Relaxed point defects in Mg2CdSeS2 (Cmc21)

Each is one defect in a periodic cell, named by the atoms that it adds and removes. Nearby atoms may have rearranged, and its site needn't be the most stable one. Unless it was free, the lattice is the bulk crystal's, which may come from another functional.

One interstitial C atom (CCd8Mg16S16Se8, charge +2), loosely relaxed in r2SCAN+rVV10:
49
Lattice="0 -7.112 6.6439 0 -7.112 -6.6439 12.3793 0 0" pbc="T T T"
S 8.354 -9.599 -4.195
S 4.025 -9.486 -4.18
S 10.128 -6.044 -4.177
Se 6.109 -5.945 -4.134
Se 0.029 -9.306 -3.992
C 2.221 -6.215 -4.026
Cd 6.236 -8.479 -3.401
Mg 10.168 -8.3 -3.256
Mg 8.219 -4.764 -3.329
Mg 2.207 -8.267 -3.162
Mg 4.259 -4.651 -3.1
Cd 11.787 -4.619 -3.051
S 4.067 -11.807 -0.93
S 8.351 -4.735 -0.894
S 2.125 -1.273 -0.906
S 8.323 -11.85 -0.837
Se 6.201 -8.427 -0.764
S 10.183 -8.274 -0.827
Se 6.182 -1.343 -0.79
S 10.224 -1.196 -0.836
Se 12.365 -11.988 -0.697
S 2.146 -8.26 -0.732
S 4.014 -4.756 -0.729
Se 0.005 -4.869 -0.57
Cd 6.178 -13.025 -0.159
Cd 12.322 -9.386 -0.158
Cd 6.241 -5.89 -0.093
Mg 10.172 -13.154 0.019
Mg 4.078 -9.555 -0.01
Mg 8.322 -9.586 0.047
Mg 8.328 -2.476 0.011
Mg 4.047 -2.42 0.037
Cd 12.348 -2.259 0.007
Mg 10.167 -6.021 0.082
Mg 2.163 -6.023 0.198
S 1.965 -12.115 1.719
S 4.064 -9.631 2.441
S 8.339 -9.595 2.481
Se 12.311 -9.428 2.527
S 10.21 -5.999 2.516
Se 6.211 -5.895 2.543
S 2.131 -6.024 2.725
Cd 6.214 -8.426 3.216
Cd 12.259 -4.743 3.206
Mg 2.138 -8.47 3.305
Mg 4.159 -4.637 3.259
Mg 10.165 -8.265 3.377
Mg 8.319 -4.728 3.375
Mg 2.135 -6.044 5.331

One interstitial C atom (CCd8Mg16S16Se8, charge +4), loosely relaxed in r2SCAN+rVV10:
49
Lattice="0 -7.112 6.6439 0 -7.112 -6.6439 12.3793 0 0" pbc="T T T"
S 8.481 -9.614 -4.303
S 4.128 -8.818 -4.263
C 4.122 -7.095 -4.303
S 2.634 -6.229 -4.258
Se 5.74 -6.168 -4.267
S 10.078 -6.071 -4.274
Se 12.322 -9.508 -4.232
Cd 11.925 -4.652 -3.407
Mg 10.282 -8.308 -3.33
Mg 1.838 -8.421 -3.164
Mg 8.585 -4.549 -3.225
Cd 6.642 -8.604 -3.138
Mg 4.052 -4.395 -3.149
S 10.245 -1.164 -0.957
S 4.047 -11.766 -0.902
S 8.389 -11.765 -0.886
S 10.205 -8.241 -0.926
Se 0.03 -4.896 -0.895
S 8.338 -4.728 -0.89
S 2.114 -1.139 -0.937
S 2.131 -8.253 -0.839
S 4.06 -4.661 -0.78
Se 6.241 -1.29 -0.817
Se 12.362 -11.922 -0.682
Se 6.183 -8.359 -0.672
Cd 6.254 -12.948 -0.619
Mg 2.132 -13.083 -0.258
Mg 4.047 -2.319 -0.229
Cd 12.351 -2.34 -0.241
Mg 10.218 -13.146 -0.071
Cd 12.313 -9.355 -0.145
Cd 6.221 -5.8 -0.072
Mg 8.399 -2.43 -0.085
Mg 4.011 -9.504 0.001
Mg 8.383 -9.513 0.009
Mg 2.146 -5.975 -0.012
Mg 10.255 -5.995 -0.025
S 8.315 -9.544 2.427
S 4.049 -9.415 2.428
S 2.069 -5.957 2.417
S 10.263 -6.002 2.394
Se 12.368 -9.38 2.478
Se 6.257 -5.756 2.574
Cd 6.235 -8.339 3.167
Mg 2.091 -8.237 3.269
Mg 10.214 -8.234 3.268
Cd 12.313 -4.88 3.315
Mg 8.477 -4.713 3.322
Mg 4.025 -5.141 3.409

One interstitial C atom (CCd8Mg16S16Se8), loosely relaxed in r2SCAN+rVV10:
49
Lattice="0 -7.112 6.6439 0 -7.112 -6.6439 12.3793 0 0" pbc="T T T"
S 4.001 -9.419 -4.242
S 8.351 -9.528 -4.147
S 10.358 -5.902 -4.076
Se 0.023 -9.306 -4.021
Se 6.086 -5.799 -4.017
C 2.01 -5.974 -3.872
Cd 6.187 -8.372 -3.429
Mg 10.216 -8.197 -3.279
Mg 2.162 -8.061 -3.302
Mg 8.348 -4.717 -3.323
Mg 3.819 -4.724 -3.202
Cd 0.236 -4.802 -3.059
S 4.243 -11.755 -1.1
S 2.13 -1.364 -1.032
Se 12.366 -11.996 -0.897
S 8.347 -4.702 -0.875
S 8.378 -11.847 -0.78
Se 6.172 -8.447 -0.773
S 2.139 -8.255 -0.808
S 10.21 -8.288 -0.837
S 4.016 -4.764 -0.762
Se 6.201 -1.29 -0.752
S 10.207 -1.135 -0.8
Se 12.354 -4.849 -0.43
Cd 6.228 -5.901 -0.158
Cd 12.374 -9.466 -0.123
Cd 6.205 -12.969 -0.026
Mg 4.002 -9.606 -0.001
Mg 8.326 -9.555 0.048
Mg 4.05 -2.433 -0.02
Cd 12.35 -2.223 -0.013
Mg 10.28 -13.093 0.122
Mg 10.152 -6.034 0.062
Mg 8.336 -2.45 0.051
Mg 2.155 -6.029 0.177
S 2.139 -12.393 1.269
S 4.08 -9.602 2.441
S 8.322 -9.538 2.49
Se 12.284 -9.465 2.536
S 10.161 -6.01 2.503
Se 6.259 -5.864 2.494
S 2.184 -6.01 2.683
Cd 12.289 -4.773 3.057
Mg 4.173 -4.596 3.137
Mg 2.106 -8.436 3.179
Cd 6.174 -8.4 3.239
Mg 10.201 -8.276 3.396
Mg 8.333 -4.687 3.418
Mg 2.284 -6.088 5.571

One interstitial C atom (CCd8Mg16S16Se8, charge -2), loosely relaxed in r2SCAN+rVV10:
49
Lattice="0 -7.112 6.6439 0 -7.112 -6.6439 12.3793 0 0" pbc="T T T"
S 4.093 -9.5 -4.399
Mg 4.001 -4.713 -4.272
S 8.401 -9.576 -4.11
S 10.214 -6.027 -4.099
Se 0.027 -9.466 -3.969
S 2.025 -6.175 -4.011
Se 6.265 -5.905 -3.864
Cd 6.185 -8.474 -3.403
Cd 0 -4.873 -3.366
Mg 2.258 -8.45 -3.163
Mg 10.264 -8.288 -3.212
Mg 8.366 -4.72 -3.207
S 3.308 -11.523 -1.496
S 4.025 -4.675 -1.022
S 2.136 -1.095 -0.854
S 8.323 -11.863 -0.82
S 10.257 -8.296 -0.769
S 8.39 -4.732 -0.768
S 10.264 -1.193 -0.784
Se 6.181 -8.494 -0.74
S 2.197 -8.273 -0.742
Se 12.319 -4.809 -0.714
Se 6.313 -1.219 -0.718
Se 12.326 -12.055 -0.587
Cd 6.106 -5.871 -0.319
Mg 2.167 -5.933 -0.155
Mg 4.1 -2.408 -0.209
Cd 0.074 -9.476 -0.065
Cd 6.013 -12.816 0.017
Mg 8.34 -9.595 0.049
Cd 0.072 -2.272 0.014
Mg 10.156 -13.14 0.098
Mg 4.066 -9.711 0.144
Mg 10.246 -6.022 0.13
Mg 8.367 -2.457 0.087
Mg 2.312 -13.087 0.169
C 4.084 -11.856 0.187
S 2.091 -5.981 2.279
Se 6.288 -5.855 2.426
S 8.395 -9.572 2.506
Se 0.038 -9.425 2.612
S 4.08 -9.363 2.615
S 10.292 -6.017 2.573
Mg 4.087 -4.729 2.956
Cd 6.271 -8.354 3.296
Mg 10.272 -8.303 3.41
Mg 2.155 -8.156 3.355
Cd 0.108 -4.892 3.419
Mg 8.373 -4.745 3.392

One interstitial C atom (CCd8Mg16S16Se8, charge -1, atomic moments summing to 0.5 μB), relaxed in r2SCAN+rVV10:
49
Lattice="0 -7.112 6.6439 0 -7.112 -6.6439 12.3793 0 0" pbc="T T T"
S 4.066 -9.51 -4.339
Mg 4.04 -4.749 -4.19
S 8.391 -9.577 -4.121
S 10.228 -6.02 -4.111
Se 0.017 -9.453 -3.997
S 2.03 -6.119 -4.044
Se 6.284 -5.936 -3.867
Cd 6.192 -8.507 -3.381
Cd 12.354 -4.848 -3.337
Mg 2.21 -8.389 -3.215
Mg 10.253 -8.285 -3.229
Mg 8.381 -4.721 -3.21
S 3.419 -11.567 -1.43
S 4.03 -4.687 -0.998
S 8.354 -11.844 -0.824
S 2.167 -8.274 -0.784
S 10.235 -8.273 -0.788
S 8.37 -4.724 -0.777
S 10.255 -1.188 -0.793
S 2.161 -1.064 -0.833
Se 6.154 -8.52 -0.722
Se 12.341 -4.811 -0.697
Se 6.268 -1.221 -0.711
Se 12.316 -12.002 -0.648
Cd 6.116 -5.886 -0.297
Mg 4.08 -2.428 -0.151
Cd 0.026 -9.435 -0.065
Mg 2.178 -5.943 -0.111
Cd 6.155 -12.853 0.039
Cd 0.068 -2.261 -0.017
Mg 10.181 -13.141 0.092
C 4.168 -11.908 0.149
Mg 8.346 -9.576 0.057
Mg 10.236 -6.002 0.109
Mg 8.354 -2.448 0.077
Mg 2.171 -13.039 0.173
Mg 4.003 -9.63 0.15
S 2.121 -6.006 2.336
Se 6.301 -5.886 2.437
S 8.392 -9.576 2.508
S 10.28 -6.021 2.55
Se 0.036 -9.423 2.605
S 4.08 -9.421 2.582
Mg 4.12 -4.747 2.918
Cd 6.273 -8.38 3.3
Cd 0.072 -4.886 3.341
Mg 10.267 -8.298 3.405
Mg 2.154 -8.204 3.374
Mg 8.379 -4.741 3.381

One interstitial C atom (CCd8Mg16S16Se8, charge +1, atomic moments summing to 0.5 μB), relaxed in r2SCAN+rVV10:
49
Lattice="0 -7.112 6.6439 0 -7.112 -6.6439 12.3793 0 0" pbc="T T T"
S 1.707 -5.19 -4.741
S 8.361 -9.591 -4.186
S 4.035 -9.496 -4.184
S 10.118 -6.036 -4.193
Se 0.066 -9.273 -4.053
Se 6.175 -5.922 -4.117
C 2.468 -6.185 -3.764
Cd 6.23 -8.455 -3.405
Mg 10.208 -8.299 -3.287
Mg 8.253 -4.727 -3.323
Mg 4.142 -4.806 -3.159
Cd 11.907 -4.667 -3.175
Mg 2.244 -8.255 -3.111
S 4.093 -11.815 -0.953
Se 12.269 -11.94 -0.857
S 8.315 -11.838 -0.853
S 10.188 -8.276 -0.856
S 8.335 -4.726 -0.891
S 2.137 -1.243 -0.913
Se 6.162 -8.443 -0.76
Se 6.191 -1.333 -0.774
S 10.205 -1.182 -0.842
S 2.142 -8.292 -0.678
S 4.024 -4.746 -0.732
Se 0.007 -4.866 -0.632
Cd 6.184 -13.017 -0.129
Cd 12.315 -9.414 -0.104
Cd 6.223 -5.9 -0.101
Mg 10.175 -13.132 0.005
Mg 8.313 -9.567 0.021
Mg 10.175 -6.015 0.026
Mg 8.325 -2.471 0.022
Mg 4.046 -2.42 0.029
Cd 12.354 -2.257 -0.049
Mg 4.048 -9.614 0.069
Mg 2.167 -6.019 0.183
S 4.086 -9.668 2.503
S 8.344 -9.57 2.46
S 10.191 -5.986 2.453
Se 6.217 -5.908 2.541
Se 12.295 -9.364 2.561
S 2.133 -6.011 2.702
Cd 12.256 -4.716 3.122
Cd 6.194 -8.45 3.226
Mg 2.168 -8.442 3.29
Mg 4.151 -4.655 3.25
Mg 10.153 -8.23 3.368
Mg 8.319 -4.728 3.358
Mg 2.097 -5.985 5.479

One interstitial C atom (CCd8Mg16S16Se8, charge +3, atomic moments summing to 0.5 μB), loosely relaxed in r2SCAN+rVV10:
49
Lattice="0 -7.112 6.6439 0 -7.112 -6.6439 12.3793 0 0" pbc="T T T"
C 4.152 -7.076 -4.415
S 8.476 -9.614 -4.292
S 4.165 -8.836 -4.314
S 2.64 -6.194 -4.311
Se 5.815 -6.1 -4.275
S 10.072 -6.069 -4.268
Se 0.002 -9.471 -4.182
Cd 11.896 -4.644 -3.355
Mg 10.289 -8.315 -3.335
Mg 8.452 -4.63 -3.256
Cd 6.585 -8.571 -3.182
Mg 1.96 -8.356 -3.184
Mg 4.056 -4.446 -3.161
S 2.126 -1.132 -0.952
S 4.044 -11.765 -0.921
S 8.365 -11.782 -0.896
S 10.211 -8.247 -0.922
S 8.336 -4.728 -0.896
Se 6.242 -1.28 -0.863
S 10.247 -1.171 -0.936
S 2.133 -8.251 -0.832
Se 0.009 -4.873 -0.843
S 4.045 -4.639 -0.781
Se 12.365 -11.953 -0.704
Se 6.198 -8.373 -0.679
Cd 6.227 -12.949 -0.384
Mg 2.156 -13.087 -0.169
Cd 12.327 -9.387 -0.169
Mg 4.059 -2.299 -0.154
Cd 12.377 -2.306 -0.193
Mg 10.206 -13.136 -0.076
Cd 6.196 -5.805 -0.116
Mg 8.374 -2.428 -0.082
Mg 4.021 -9.512 -0.011
Mg 8.383 -9.534 0.003
Mg 2.15 -5.969 -0.024
Mg 10.236 -6.001 -0.009
S 8.317 -9.578 2.428
S 4.046 -9.443 2.42
S 2.077 -5.965 2.407
S 10.25 -6.009 2.414
Se 12.358 -9.389 2.471
Se 6.241 -5.765 2.523
Cd 6.226 -8.337 3.143
Mg 2.099 -8.251 3.262
Mg 10.205 -8.256 3.284
Cd 12.325 -4.873 3.294
Mg 8.432 -4.725 3.32
Mg 4.032 -5.109 3.398
